Relaxed surfaces of MgZn2Se3 (Cmc21)

Miller indices refer to the conventional cell with roughly a = 12.3 Å, b = 7.1 Å, c = 6.7 Å. A slab's termination, or an adsorbate's site, needn't be the most stable one. Unless it was free, the lattice is the bulk crystal's, which may come from another functional.

A (100) slab (4 Mg, 12 Se and 8 Zn atoms), relaxed in r2SCAN:
24
Lattice="6.6513 0 0 0 7.0593 0 0 0 24.6549" pbc="T T F"
Se 0.863 2.307 7.034
Se 4.189 4.753 7.034
Zn 3.082 2.774 7.701
Zn 6.408 4.285 7.701
Mg 0.08 1.194 9.188
Mg 3.406 5.865 9.188
Se 4.142 1.274 9.287
Se 0.817 5.785 9.287
Se 0.915 2.38 11.346
Se 4.241 4.68 11.346
Zn 3.385 2.37 11.372
Zn 0.059 4.69 11.372
Zn 0.059 1.16 13.283
Se 4.241 1.15 13.309
Se 0.915 5.909 13.309
Zn 3.385 5.899 13.283
Se 0.817 2.255 15.368
Se 4.142 4.804 15.368
Mg 3.406 2.335 15.467
Mg 0.08 4.724 15.467
Zn 6.408 0.756 16.954
Zn 3.082 6.304 16.954
Se 4.189 1.223 17.621
Se 0.863 5.836 17.621

A (110) slab (4 Mg, 12 Se and 8 Zn atoms), relaxed in r2SCAN with the first 8 atoms held:
24
Lattice="6.6513 0 0 0 7.0595 0 0 0 24.6525" pbc="T T F"
Zn 3.326 1.204 11.307
Se 0.864 1.261 11.308
Mg 0.006 5.895 11.329
Se 4.086 5.924 11.379
Zn 0 2.368 13.323
Se 4.189 2.395 13.274
Se 0.864 4.664 13.419
Zn 3.326 4.692 13.369
Se 4.137 5.848 7.043
Se 0.818 1.235 7.175
Zn 3.072 0.773 7.746
Zn 6.363 6.268 7.712
Zn 0.03 2.295 9.212
Se 0.762 4.671 9.2
Mg 3.353 4.713 9.192
Se 4.193 2.276 9.271
Se 0.762 1.144 15.314
Mg 3.351 1.176 15.426
Zn 0.049 5.832 15.45
Se 4.205 5.795 15.384
Zn 3.049 4.335 16.936
Mg 6.383 2.746 17.006
Se 0.841 4.921 17.55
Se 4.011 2.293 17.62

A (310) slab (6 Mg, 18 Se and 12 Zn atoms), relaxed in r2SCAN:
36
Lattice="6.6513 0 0 0 12.2271 0 0 0 22.6399" pbc="T T F"
Se 0.819 0.076 6.968
Se 0.682 8.091 6.964
Se 0.83 4.077 7.096
Mg 3.017 8.104 7.724
Zn 2.991 0.063 7.787
Zn 3.037 4.042 7.832
Zn 0.153 2.035 8.23
Se 4.258 2.032 8.342
Zn 0.149 6.109 8.25
Mg 0.096 10.213 8.253
Se 4.267 6.022 8.449
Se 4.14 10.268 8.448
Se 0.855 1.964 10.635
Se 0.946 6.199 10.629
Se 0.928 10.19 10.748
Mg 3.432 2.013 10.81
Zn 3.413 6.133 10.785
Zn 3.399 10.187 10.83
Mg 0.107 4.101 11.83
Zn 0.073 8.155 11.81
Se 4.253 8.152 11.892
Zn 0.087 12.208 11.855
Se 4.181 4.15 12.005
Se 4.271 12.142 12.011
Se 0.941 0.092 14.191
Se 0.814 8.073 14.192
Se 0.933 4.082 14.298
Zn 3.475 0.004 14.39
Zn 3.479 4.079 14.41
Mg 3.422 8.128 14.387
Zn 6.363 2.072 14.808
Zn 6.316 6.051 14.853
Mg 6.342 10.237 14.916
Se 4.155 2.037 15.544
Se 4.145 6.038 15.672
Se 4.007 10.25 15.676

A (010) slab (6 Mg, 18 Se and 12 Zn atoms), relaxed in r2SCAN:
36
Lattice="6.6513 0 0 0 12.2275 0 0 0 22.6396" pbc="T T F"
Se 4.153 4.003 6.973
Se 4.153 8.225 6.973
Se 4.004 0 7.072
Mg 6.373 0 7.759
Zn 6.323 4.065 7.79
Zn 6.323 8.163 7.79
Mg 3.444 6.114 8.23
Zn 3.471 2.056 8.253
Se 0.826 6.114 8.344
Zn 3.471 10.172 8.253
Se 0.935 2.122 8.447
Se 0.935 10.105 8.447
Se 4.267 2.112 10.632
Se 4.267 10.116 10.632
Zn 0.084 2.063 10.786
Mg 0.092 6.114 10.84
Se 4.162 6.114 10.751
Zn 0.084 10.164 10.786
Mg 3.418 0 11.799
Se 0.836 0 11.889
Zn 3.409 4.051 11.853
Zn 3.409 8.177 11.853
Se 0.942 4.002 12.007
Se 0.942 8.226 12.007
Se 4.26 3.992 14.193
Se 4.26 8.236 14.193
Se 4.152 0 14.296
Mg 0.119 0 14.41
Zn 0.145 4.058 14.387
Zn 0.145 8.17 14.387
Zn 2.998 2.049 14.849
Zn 2.998 10.179 14.849
Mg 3.047 6.114 14.881
Se 0.678 6.114 15.568
Se 0.827 2.111 15.666
Se 0.827 10.117 15.666
